Relaxed structures from a DFT study of Ru(EtCp)2 adsorbed on hydroxylated wurtzite ZnO(10-10), with 3.0 terminal OH, 3.0 bridging OH and 3.0 H2O per nm²

They can include metastable forms and reference structures, such as a clean host or a free molecule. Learned potentials proposed many of the starting structures, and made any amorphous part.

A slab (C14H50O80RuZn64), relaxed in r2SCAN+rVV10 with the first 88 atoms held:
209
Lattice="12.9027 0 0 0 10.3924 0 0 0 38" pbc="T T F"
H 1.854 4.167 5.003
H 8.318 4.17 5.008
H 1.847 9.373 5
H 8.319 9.37 5.009
H 6.069 4.037 5.57
H 12.515 4.037 5.569
H 6.075 9.238 5.571
H 12.517 9.236 5.568
O 1.286 4.003 5.761
O 5.088 4.026 5.765
O 7.744 4.007 5.762
O 11.533 4.026 5.764
O 1.282 9.206 5.76
O 5.092 9.226 5.764
O 7.747 9.205 5.763
O 11.533 9.224 5.76
H 4.942 3.122 6.176
H 11.389 3.121 6.174
H 4.946 8.321 6.171
H 11.388 8.32 6.169
H 1.544 2.453 6.562
H 7.999 2.456 6.565
H 1.546 7.647 6.561
H 8.002 7.651 6.565
O 4.84 1.925 7.349
O 11.291 1.925 7.347
Zn 1.596 5.087 7.326
Zn 8.048 5.091 7.327
O 4.841 7.121 7.347
O 11.292 7.121 7.347
Zn 1.595 10.286 7.326
Zn 8.048 10.287 7.33
Zn 4.858 0.016 7.388
Zn 11.307 0.016 7.384
O 1.598 1.899 7.387
O 8.049 1.902 7.389
Zn 4.857 5.213 7.388
Zn 11.308 5.212 7.388
O 1.599 7.095 7.386
O 8.051 7.097 7.39
Zn 3.285 2.573 8.286
Zn 6.37 2.577 8.334
Zn 9.738 2.574 8.288
Zn 12.822 2.575 8.333
O 3.223 4.545 8.29
O 9.675 4.546 8.292
Zn 3.287 7.769 8.285
Zn 6.372 7.772 8.333
Zn 9.739 7.77 8.288
Zn 12.823 7.772 8.332
O 3.223 9.742 8.289
O 9.676 9.742 8.292
O 0.008 4.541 8.365
O 6.46 4.542 8.366
O 0.007 9.737 8.365
O 6.46 9.737 8.367
O 3.217 1.942 10.145
O 9.669 1.943 10.146
O 3.217 7.139 10.144
O 9.669 7.139 10.147
O 0 1.941 10.18
O 6.451 1.942 10.181
Zn 0.002 5.164 10.217
Zn 3.221 5.161 10.169
Zn 6.453 5.164 10.218
Zn 9.673 5.161 10.171
O 0 7.138 10.18
O 6.451 7.138 10.181
Zn 0.001 10.359 10.217
Zn 3.221 10.357 10.169
Zn 6.452 10.36 10.218
Zn 9.673 10.357 10.171
Zn 1.617 2.58 11.08
Zn 4.825 2.575 11.082
Zn 8.068 2.58 11.08
Zn 11.278 2.576 11.082
O 1.624 4.546 11.136
O 4.824 4.545 11.131
O 8.075 4.546 11.136
O 11.277 4.545 11.132
Zn 1.617 7.777 11.079
Zn 4.826 7.771 11.081
Zn 8.068 7.777 11.08
Zn 11.279 7.772 11.082
O 1.623 9.742 11.136
O 4.824 9.74 11.131
O 8.075 9.743 11.136
O 11.276 9.74 11.132
O 8.041 7.158 12.948
O 1.596 1.962 12.952
O 4.839 1.958 12.957
O 8.047 1.963 12.953
O 11.295 1.959 12.958
Zn 1.608 5.189 12.989
Zn 4.839 5.183 12.983
Zn 8.055 5.189 12.987
Zn 11.292 5.185 12.983
O 1.597 7.158 12.95
O 4.836 7.155 12.954
O 11.294 7.158 12.957
Zn 1.607 10.387 12.99
Zn 4.835 10.378 12.986
Zn 8.056 10.387 12.989
Zn 11.295 10.379 12.986
Zn 3.214 2.58 13.883
Zn 6.445 2.577 13.917
Zn 9.668 2.58 13.875
Zn 12.901 2.579 13.922
O 0 4.557 13.924
O 3.222 4.553 13.899
O 6.451 4.554 13.924
O 9.671 4.553 13.895
Zn 0.001 7.777 13.915
Zn 3.214 7.78 13.879
Zn 6.441 7.777 13.911
Zn 9.662 7.783 13.861
O 0.003 9.755 13.935
O 3.217 9.753 13.911
O 6.451 9.755 13.929
O 9.672 9.755 13.903
Zn 9.749 -0.001 15.749
O 3.202 1.953 15.729
O 9.659 1.962 15.726
Zn 3.3 5.192 15.744
Zn 9.741 5.187 15.737
O 3.203 7.157 15.724
O 9.639 7.153 15.704
O 6.442 1.961 15.795
O 12.9 1.966 15.801
Zn 6.378 5.184 15.781
Zn 12.84 5.186 15.783
O 6.434 7.157 15.784
O 12.897 7.16 15.793
Zn 3.291 10.382 15.761
Zn 6.375 10.382 15.79
Zn 12.841 10.388 15.795
Zn 4.807 2.627 16.702
Zn 11.266 2.63 16.705
O 1.619 4.512 16.677
O 4.831 4.536 16.73
O 8.066 4.51 16.686
O 11.279 4.541 16.723
Zn 8.056 7.706 16.744
Zn 4.807 7.824 16.703
Zn 11.252 7.834 16.658
O 1.613 9.705 16.72
O 4.829 9.733 16.74
O 8.069 9.711 16.694
O 11.283 9.739 16.733
Zn 1.62 2.515 16.782
Zn 8.067 2.505 16.762
Zn 1.615 7.697 16.78
H 1.702 5.103 17.485
H 8.104 5.067 17.51
H 1.659 10.258 17.545
H 8.12 10.259 17.521
H 11.125 5.74 17.849
H 4.723 0.547 17.926
H 11.188 0.545 17.919
H 4.755 5.737 17.911
O 1.93 1.438 18.345
O 8.38 1.428 18.332
O 11.029 1.448 18.323
O 4.573 1.451 18.33
O 1.976 6.557 18.285
O 4.596 6.636 18.325
O 8.33 6.609 18.311
O 10.957 6.646 18.251
H 9.97 6.655 18.431
H 10.044 1.448 18.508
H 3.586 1.463 18.517
H 3.603 6.627 18.493
H 12.725 4.492 18.862
H 7.809 1.589 19.088
H 1.398 1.658 19.116
H 1.416 6.579 19.078
H 7.765 6.788 19.067
H 10.356 9.076 19.317
H 12.695 8.214 19.433
C 0.018 4.366 19.918
H 10.164 4.758 19.869
H 2.259 4.44 20.055
H 8.824 9.189 20.186
H 10.243 3.058 20.275
C 9.907 9.114 20.312
C 1.303 4.333 20.549
C 12.82 8.004 20.486
H 9.938 6.982 20.602
C 10.443 4.062 20.667
H 2.141 8.091 20.768
H 10.257 10.03 20.795
C 11.914 4.182 20.918
C 10.279 7.877 21.13
C 1.159 7.943 21.194
Ru 0.153 6.008 21.358
C 11.751 7.785 21.413
H 8.521 4.296 21.638
C 1.096 4.133 21.947
C 9.58 4.306 21.898
H 9.747 7.892 22.087
C 12.592 4.043 22.173
H 9.812 5.271 22.352
C 0.868 7.676 22.565
H 9.741 3.534 22.654
H 1.867 4.06 22.698
C 12.352 7.579 22.696
H 12.118 3.893 23.132
H 1.591 7.576 23.36
H 11.811 7.395 23.613

A slab (C14H50O80RuZn64), relaxed in r2SCAN+rVV10 with the first 88 atoms held:
209
Lattice="12.9027 0 0 0 10.3924 0 0 0 38" pbc="T T F"
H 1.854 4.167 5.003
H 8.318 4.17 5.008
H 1.847 9.373 5
H 8.319 9.37 5.009
H 6.069 4.037 5.57
H 12.515 4.037 5.569
H 6.075 9.238 5.571
H 12.517 9.236 5.568
O 1.286 4.003 5.761
O 5.088 4.026 5.765
O 7.744 4.007 5.762
O 11.533 4.026 5.764
O 1.282 9.206 5.76
O 5.092 9.226 5.764
O 7.747 9.205 5.763
O 11.533 9.224 5.76
H 4.942 3.122 6.176
H 11.389 3.121 6.174
H 4.946 8.321 6.171
H 11.388 8.32 6.169
H 1.544 2.453 6.562
H 7.999 2.456 6.565
H 1.546 7.647 6.561
H 8.002 7.651 6.565
O 4.84 1.925 7.349
O 11.291 1.925 7.347
Zn 1.596 5.087 7.326
Zn 8.048 5.091 7.327
O 4.841 7.121 7.347
O 11.292 7.121 7.347
Zn 1.595 10.286 7.326
Zn 8.048 10.287 7.33
Zn 4.858 0.016 7.388
Zn 11.307 0.016 7.384
O 1.598 1.899 7.387
O 8.049 1.902 7.389
Zn 4.857 5.213 7.388
Zn 11.308 5.212 7.388
O 1.599 7.095 7.386
O 8.051 7.097 7.39
Zn 3.285 2.573 8.286
Zn 6.37 2.577 8.334
Zn 9.738 2.574 8.288
Zn 12.822 2.575 8.333
O 3.223 4.545 8.29
O 9.675 4.546 8.292
Zn 3.287 7.769 8.285
Zn 6.372 7.772 8.333
Zn 9.739 7.77 8.288
Zn 12.823 7.772 8.332
O 3.223 9.742 8.289
O 9.676 9.742 8.292
O 0.008 4.541 8.365
O 6.46 4.542 8.366
O 0.007 9.737 8.365
O 6.46 9.737 8.367
O 3.217 1.942 10.145
O 9.669 1.943 10.146
O 3.217 7.139 10.144
O 9.669 7.139 10.147
O 0 1.941 10.18
O 6.451 1.942 10.181
Zn 0.002 5.164 10.217
Zn 3.221 5.161 10.169
Zn 6.453 5.164 10.218
Zn 9.673 5.161 10.171
O 0 7.138 10.18
O 6.451 7.138 10.181
Zn 0.001 10.359 10.217
Zn 3.221 10.357 10.169
Zn 6.452 10.36 10.218
Zn 9.673 10.357 10.171
Zn 1.617 2.58 11.08
Zn 4.825 2.575 11.082
Zn 8.068 2.58 11.08
Zn 11.278 2.576 11.082
O 1.624 4.546 11.136
O 4.824 4.545 11.131
O 8.075 4.546 11.136
O 11.277 4.545 11.132
Zn 1.617 7.777 11.079
Zn 4.826 7.771 11.081
Zn 8.068 7.777 11.08
Zn 11.279 7.772 11.082
O 1.623 9.742 11.136
O 4.824 9.74 11.131
O 8.075 9.743 11.136
O 11.276 9.74 11.132
O 1.594 1.962 12.953
O 4.838 1.958 12.955
O 8.05 1.963 12.952
O 11.297 1.959 12.958
Zn 1.607 5.189 12.99
Zn 4.84 5.184 12.981
Zn 8.059 5.191 12.987
Zn 11.294 5.186 12.983
O 1.594 7.159 12.954
O 4.837 7.156 12.954
O 8.049 7.159 12.95
O 11.297 7.159 12.959
Zn 1.605 10.386 12.991
Zn 4.834 10.379 12.984
Zn 8.058 10.388 12.988
Zn 11.297 10.38 12.985
Zn 3.213 2.58 13.88
Zn 6.446 2.579 13.91
Zn 9.67 2.583 13.874
Zn 12.901 2.579 13.926
O 0 4.558 13.929
O 3.223 4.553 13.895
O 6.453 4.556 13.921
O 9.673 4.556 13.898
Zn -0.001 7.777 13.927
Zn 3.213 7.781 13.878
Zn 6.445 7.778 13.906
Zn 9.668 7.782 13.87
O 0.002 9.755 13.939
O 3.217 9.753 13.908
O 6.451 9.755 13.923
O 9.673 9.755 13.901
Zn 9.749 0.001 15.743
O 3.204 1.953 15.725
O 9.662 1.965 15.724
Zn 3.309 5.194 15.738
Zn 9.745 5.192 15.739
O 3.208 7.159 15.724
O 9.653 7.157 15.717
O 6.443 1.963 15.787
O 12.898 1.968 15.807
Zn 6.381 5.185 15.777
Zn 12.838 5.186 15.787
O 6.441 7.157 15.779
O 12.895 7.161 15.81
Zn 3.291 10.382 15.759
Zn 6.375 10.384 15.781
Zn 12.839 10.387 15.8
Zn 4.809 2.627 16.696
Zn 11.266 2.638 16.712
O 1.627 4.509 16.663
O 4.835 4.536 16.728
O 8.069 4.515 16.687
O 11.277 4.549 16.735
Zn 8.06 7.707 16.743
Zn 4.815 7.827 16.698
Zn 11.257 7.833 16.698
O 1.614 9.702 16.713
O 4.832 9.735 16.735
O 8.068 9.713 16.685
O 11.278 9.74 16.735
Zn 1.623 2.511 16.784
Zn 8.067 2.509 16.752
Zn 1.62 7.698 16.783
H 1.718 5.093 17.473
H 8.105 5.069 17.511
H 1.664 10.261 17.537
H 8.111 10.263 17.511
H 4.741 0.547 17.918
H 11.154 0.53 17.888
H 4.781 5.74 17.906
H 11.103 5.741 17.88
O 1.947 1.403 18.326
O 4.584 1.45 18.325
O 8.359 1.431 18.326
O 10.998 1.431 18.307
O 2.015 6.558 18.281
O 4.625 6.639 18.322
O 8.328 6.626 18.321
O 10.952 6.641 18.3
H 10.012 1.442 18.491
H 3.593 1.451 18.498
H 3.63 6.629 18.485
H 9.965 6.66 18.483
H 12.816 4.73 18.799
H 1.454 1.648 19.115
H 7.781 1.597 19.075
H 1.493 6.568 19.096
H 7.737 6.794 19.06
H 0.859 8.574 19.45
H 2.473 4.236 19.584
C 0.229 4.315 19.744
H 12.066 8.265 19.794
H 12.556 0.322 19.936
H 10.451 4.791 20.088
H 10.403 3.043 20.231
C 1.576 4.046 20.156
C 0.101 8.605 20.24
C 10.748 3.957 20.73
C 12.864 10.045 20.741
C 12.242 3.916 20.792
H 0.906 0.015 21.155
H 2.725 7.592 21.211
C 0.494 7.688 21.357
C 1.522 3.472 21.462
Ru 0.69 5.482 21.536
H 12.112 10.108 21.531
C 1.826 7.348 21.759
C 0.149 3.397 21.852
H 8.987 4.146 21.977
H 2.369 3.157 22.051
C 10.071 4.077 22.089
C 12.512 7.189 22.366
H 11.438 7.3 22.359
H 10.421 4.966 22.616
H 10.281 3.21 22.718
H 12.689 3.014 22.794
C 1.764 6.662 23.01
C 0.389 6.565 23.388
H 2.604 6.282 23.571
H 0.008 6.1 24.285

A slab (C14H50O80RuZn64), relaxed in r2SCAN+rVV10 with the first 88 atoms held:
209
Lattice="12.9027 0 0 0 10.3924 0 0 0 38" pbc="T T F"
H 1.854 4.167 5.003
H 8.318 4.17 5.008
H 1.847 9.373 5
H 8.319 9.37 5.009
H 6.069 4.037 5.57
H 12.515 4.037 5.569
H 6.075 9.238 5.571
H 12.517 9.236 5.568
O 1.286 4.003 5.761
O 5.088 4.026 5.765
O 7.744 4.007 5.762
O 11.533 4.026 5.764
O 1.282 9.206 5.76
O 5.092 9.226 5.764
O 7.747 9.205 5.763
O 11.533 9.224 5.76
H 4.942 3.122 6.176
H 11.389 3.121 6.174
H 4.946 8.321 6.171
H 11.388 8.32 6.169
H 1.544 2.453 6.562
H 7.999 2.456 6.565
H 1.546 7.647 6.561
H 8.002 7.651 6.565
O 4.84 1.925 7.349
O 11.291 1.925 7.347
Zn 1.596 5.087 7.326
Zn 8.048 5.091 7.327
O 4.841 7.121 7.347
O 11.292 7.121 7.347
Zn 1.595 10.286 7.326
Zn 8.048 10.287 7.33
Zn 4.858 0.016 7.388
Zn 11.307 0.016 7.384
O 1.598 1.899 7.387
O 8.049 1.902 7.389
Zn 4.857 5.213 7.388
Zn 11.308 5.212 7.388
O 1.599 7.095 7.386
O 8.051 7.097 7.39
Zn 3.285 2.573 8.286
Zn 6.37 2.577 8.334
Zn 9.738 2.574 8.288
Zn 12.822 2.575 8.333
O 3.223 4.545 8.29
O 9.675 4.546 8.292
Zn 3.287 7.769 8.285
Zn 6.372 7.772 8.333
Zn 9.739 7.77 8.288
Zn 12.823 7.772 8.332
O 3.223 9.742 8.289
O 9.676 9.742 8.292
O 0.008 4.541 8.365
O 6.46 4.542 8.366
O 0.007 9.737 8.365
O 6.46 9.737 8.367
O 3.217 1.942 10.145
O 9.669 1.943 10.146
O 3.217 7.139 10.144
O 9.669 7.139 10.147
O 0 1.941 10.18
O 6.451 1.942 10.181
Zn 0.002 5.164 10.217
Zn 3.221 5.161 10.169
Zn 6.453 5.164 10.218
Zn 9.673 5.161 10.171
O 0 7.138 10.18
O 6.451 7.138 10.181
Zn 0.001 10.359 10.217
Zn 3.221 10.357 10.169
Zn 6.452 10.36 10.218
Zn 9.673 10.357 10.171
Zn 1.617 2.58 11.08
Zn 4.825 2.575 11.082
Zn 8.068 2.58 11.08
Zn 11.278 2.576 11.082
O 1.624 4.546 11.136
O 4.824 4.545 11.131
O 8.075 4.546 11.136
O 11.277 4.545 11.132
Zn 1.617 7.777 11.079
Zn 4.826 7.771 11.081
Zn 8.068 7.777 11.08
Zn 11.279 7.772 11.082
O 1.623 9.742 11.136
O 4.824 9.74 11.131
O 8.075 9.743 11.136
O 11.276 9.74 11.132
O 1.594 1.961 12.948
O 4.844 1.96 12.957
O 8.05 1.962 12.951
O 11.295 1.958 12.954
Zn 1.607 5.192 12.988
Zn 4.843 5.184 12.984
Zn 8.06 5.191 12.99
Zn 11.292 5.185 12.984
O 1.598 7.16 12.953
O 4.845 7.156 12.957
O 8.05 7.16 12.953
O 11.295 7.157 12.958
Zn 1.607 10.386 12.988
Zn 4.843 10.379 12.984
Zn 8.061 10.385 12.99
Zn 11.291 10.378 12.985
Zn 3.214 2.587 13.863
Zn 6.453 2.581 13.914
Zn 9.67 2.585 13.873
Zn 12.898 2.581 13.913
O 0.002 4.559 13.929
O 3.221 4.559 13.902
O 6.454 4.559 13.93
O 9.674 4.557 13.903
Zn 3.218 7.778 13.875
Zn 6.451 7.777 13.919
Zn 9.668 7.778 13.88
Zn 12.9 7.776 13.918
O 0.003 9.753 13.927
O 3.222 9.751 13.899
O 6.454 9.755 13.93
O 9.673 9.751 13.905
O 3.196 1.957 15.707
O 9.668 1.957 15.715
Zn 3.3 5.198 15.747
O 3.213 7.161 15.727
O 9.661 7.157 15.728
Zn 3.297 10.385 15.742
O 6.45 1.966 15.793
O 12.897 1.963 15.788
Zn 6.388 5.188 15.791
Zn 9.751 5.193 15.751
Zn 12.832 5.187 15.788
O 6.449 7.161 15.796
O 12.9 7.159 15.797
Zn 6.388 10.385 15.79
Zn 9.754 10.385 15.753
Zn 12.834 10.383 15.785
Zn 4.803 2.641 16.663
Zn 11.267 2.631 16.699
O 1.62 4.518 16.694
O 4.83 4.547 16.731
O 8.073 4.509 16.689
O 11.283 4.54 16.737
Zn 4.821 7.828 16.702
Zn 11.265 7.826 16.705
O 1.62 9.711 16.694
O 4.831 9.738 16.73
O 8.07 9.711 16.695
O 11.288 9.734 16.734
Zn 1.616 2.511 16.751
Zn 8.081 2.502 16.762
Zn 1.622 7.703 16.763
Zn 8.07 7.709 16.772
H 1.673 5.065 17.52
H 8.125 5.065 17.513
H 1.666 10.264 17.517
H 8.129 10.268 17.52
H 4.708 0.54 17.865
H 11.207 0.55 17.917
H 4.745 5.749 17.935
H 11.186 5.739 17.916
O 1.915 1.435 18.325
O 4.546 1.45 18.264
O 8.428 1.4 18.3
O 11.043 1.451 18.322
O 1.943 6.632 18.336
O 8.402 6.621 18.319
O 11.04 6.641 18.33
O 4.591 6.654 18.334
H 10.041 1.448 18.468
H 3.561 1.452 18.46
H 3.605 6.664 18.517
H 10.054 6.652 18.517
H 6.311 3.232 18.832
H 1.346 1.603 19.081
H 7.986 1.642 19.129
H 7.821 6.697 19.081
H 1.371 6.799 19.09
H 6.446 10.281 19.457
H 8.844 3.938 19.559
C 6.616 3.687 19.763
H 4.252 9.262 19.843
H 3.984 3.057 20.112
C 7.944 4.061 20.145
H 3.822 4.795 20.274
H 6.645 8.902 20.52
C 6.219 9.914 20.462
H 4.266 0.433 20.67
H 9.032 0.411 20.747
C 4.711 9.828 20.656
C 4.228 3.9 20.764
C 5.716 4.034 20.819
C 7.87 4.645 21.446
C 6.915 0.376 21.481
C 8.314 0.692 21.504
Ru 7.204 2.578 21.55
H 4.464 9.326 21.594
C 6.502 4.624 21.86
H 2.482 3.601 22.01
H 8.702 5.029 22.017
C 3.561 3.721 22.121
H 3.957 2.84 22.629
C 6.349 0.904 22.683
C 8.605 1.392 22.714
H 3.73 4.584 22.768
H 6.128 4.99 22.804
H 5.314 0.824 22.976
H 9.575 1.755 23.019
C 7.386 1.528 23.443
H 7.268 2.012 24.401

A slab (C14H50O80RuZn64), relaxed in r2SCAN+rVV10 with the first 88 atoms held:
209
Lattice="12.9027 0 0 0 10.3924 0 0 0 38" pbc="T T F"
H 1.854 4.167 5.003
H 8.318 4.17 5.008
H 1.847 9.373 5
H 8.319 9.37 5.009
H 6.069 4.037 5.57
H 12.515 4.037 5.569
H 6.075 9.238 5.571
H 12.517 9.236 5.568
O 1.286 4.003 5.761
O 5.088 4.026 5.765
O 7.744 4.007 5.762
O 11.533 4.026 5.764
O 1.282 9.206 5.76
O 5.092 9.226 5.764
O 7.747 9.205 5.763
O 11.533 9.224 5.76
H 4.942 3.122 6.176
H 11.389 3.121 6.174
H 4.946 8.321 6.171
H 11.388 8.32 6.169
H 1.544 2.453 6.562
H 7.999 2.456 6.565
H 1.546 7.647 6.561
H 8.002 7.651 6.565
O 4.84 1.925 7.349
O 11.291 1.925 7.347
Zn 1.596 5.087 7.326
Zn 8.048 5.091 7.327
O 4.841 7.121 7.347
O 11.292 7.121 7.347
Zn 1.595 10.286 7.326
Zn 8.048 10.287 7.33
Zn 4.858 0.016 7.388
Zn 11.307 0.016 7.384
O 1.598 1.899 7.387
O 8.049 1.902 7.389
Zn 4.857 5.213 7.388
Zn 11.308 5.212 7.388
O 1.599 7.095 7.386
O 8.051 7.097 7.39
Zn 3.285 2.573 8.286
Zn 6.37 2.577 8.334
Zn 9.738 2.574 8.288
Zn 12.822 2.575 8.333
O 3.223 4.545 8.29
O 9.675 4.546 8.292
Zn 3.287 7.769 8.285
Zn 6.372 7.772 8.333
Zn 9.739 7.77 8.288
Zn 12.823 7.772 8.332
O 3.223 9.742 8.289
O 9.676 9.742 8.292
O 0.008 4.541 8.365
O 6.46 4.542 8.366
O 0.007 9.737 8.365
O 6.46 9.737 8.367
O 3.217 1.942 10.145
O 9.669 1.943 10.146
O 3.217 7.139 10.144
O 9.669 7.139 10.147
O 0 1.941 10.18
O 6.451 1.942 10.181
Zn 0.002 5.164 10.217
Zn 3.221 5.161 10.169
Zn 6.453 5.164 10.218
Zn 9.673 5.161 10.171
O 0 7.138 10.18
O 6.451 7.138 10.181
Zn 0.001 10.359 10.217
Zn 3.221 10.357 10.169
Zn 6.452 10.36 10.218
Zn 9.673 10.357 10.171
Zn 1.617 2.58 11.08
Zn 4.825 2.575 11.082
Zn 8.068 2.58 11.08
Zn 11.278 2.576 11.082
O 1.624 4.546 11.136
O 4.824 4.545 11.131
O 8.075 4.546 11.136
O 11.277 4.545 11.132
Zn 1.617 7.777 11.079
Zn 4.826 7.771 11.081
Zn 8.068 7.777 11.08
Zn 11.279 7.772 11.082
O 1.623 9.742 11.136
O 4.824 9.74 11.131
O 8.075 9.743 11.136
O 11.276 9.74 11.132
O 1.597 1.962 12.951
O 4.843 1.959 12.957
O 8.049 1.963 12.951
O 11.295 1.958 12.954
Zn 1.608 5.189 12.99
Zn 4.842 5.183 12.984
Zn 8.061 5.19 12.989
Zn 11.294 5.184 12.985
O 1.596 7.157 12.951
O 4.844 7.155 12.956
O 8.051 7.159 12.952
O 11.294 7.156 12.957
Zn 1.604 10.386 12.987
Zn 4.842 10.379 12.983
Zn 8.062 10.387 12.989
Zn 11.29 10.379 12.985
Zn 3.216 2.584 13.872
Zn 6.45 2.582 13.915
Zn 9.67 2.585 13.873
Zn 12.899 2.579 13.915
O 0.004 4.557 13.93
O 3.223 4.556 13.905
O 6.454 4.559 13.929
O 9.675 4.558 13.903
Zn 3.217 7.775 13.872
Zn 6.452 7.776 13.915
Zn 9.669 7.779 13.879
Zn 12.9 7.775 13.918
O 3.22 9.748 13.895
O 0.001 9.752 13.928
O 6.455 9.754 13.926
O 9.672 9.752 13.906
O 3.204 1.959 15.719
O 9.664 1.959 15.717
Zn 9.754 5.194 15.75
O 3.21 7.149 15.72
O 9.661 7.158 15.726
Zn 3.289 10.386 15.736
O 6.449 1.968 15.793
O 12.897 1.963 15.791
Zn 3.305 5.184 15.753
Zn 6.389 5.184 15.79
Zn 12.835 5.184 15.79
O 6.451 7.158 15.792
O 12.898 7.156 15.795
Zn 6.39 10.388 15.783
Zn 9.751 10.387 15.754
Zn 12.83 10.383 15.787
Zn 4.811 2.62 16.697
Zn 11.264 2.629 16.7
O 1.622 4.512 16.699
O 4.838 4.534 16.741
O 8.075 4.516 16.691
O 11.284 4.539 16.737
Zn 4.817 7.829 16.683
Zn 11.266 7.826 16.704
O 1.618 9.706 16.687
O 4.829 9.736 16.713
O 8.067 9.717 16.7
O 11.284 9.735 16.735
Zn 1.618 2.505 16.761
Zn 8.077 2.509 16.762
Zn 1.622 7.7 16.756
Zn 8.071 7.712 16.768
H 1.675 5.061 17.525
H 8.133 5.081 17.511
H 1.662 10.262 17.512
H 8.117 10.273 17.524
H 4.699 0.503 17.851
H 11.19 0.551 17.924
H 11.191 5.739 17.917
H 4.743 5.761 17.919
O 1.906 1.408 18.321
O 4.559 1.402 18.286
O 8.405 1.424 18.311
O 11.025 1.454 18.326
O 1.942 6.632 18.331
O 8.409 6.622 18.312
O 11.044 6.641 18.329
O 4.584 6.665 18.317
H 3.578 1.424 18.485
H 10.026 1.455 18.478
H 3.597 6.669 18.502
H 10.057 6.652 18.515
H 6.249 3.857 18.9
H 1.342 1.587 19.078
H 7.934 1.687 19.117
H 3.845 4.043 19.136
H 7.835 6.698 19.08
H 1.371 6.8 19.085
H 8.881 3.838 19.569
H 6.23 0.284 19.934
C 6.667 4.097 19.869
C 3.587 3.889 20.187
C 8.056 4.088 20.221
H 2.527 4.125 20.302
H 3.741 2.833 20.411
H 8.752 0.368 20.918
C 6.522 0.59 20.928
H 4.265 5.817 20.855
C 5.91 4.506 21.015
C 4.438 4.762 21.1
C 7.852 0.64 21.448
Ru 6.994 2.654 21.475
C 8.166 4.49 21.585
H 4.559 1.088 21.881
C 5.634 1.024 21.957
H 4.123 4.63 22.14
H 9.084 4.588 22.144
C 6.848 4.745 22.07
C 7.779 1.105 22.797
C 6.404 1.345 23.121
H 6.587 5.078 23.064
H 8.62 1.253 23.456
H 4.949 2.37 24.266
C 5.846 1.769 24.444
H 7.209 3.414 24.786
H 5.509 0.875 24.983
C 6.826 2.541 25.317
H 7.68 1.921 25.597
H 6.347 2.876 26.237
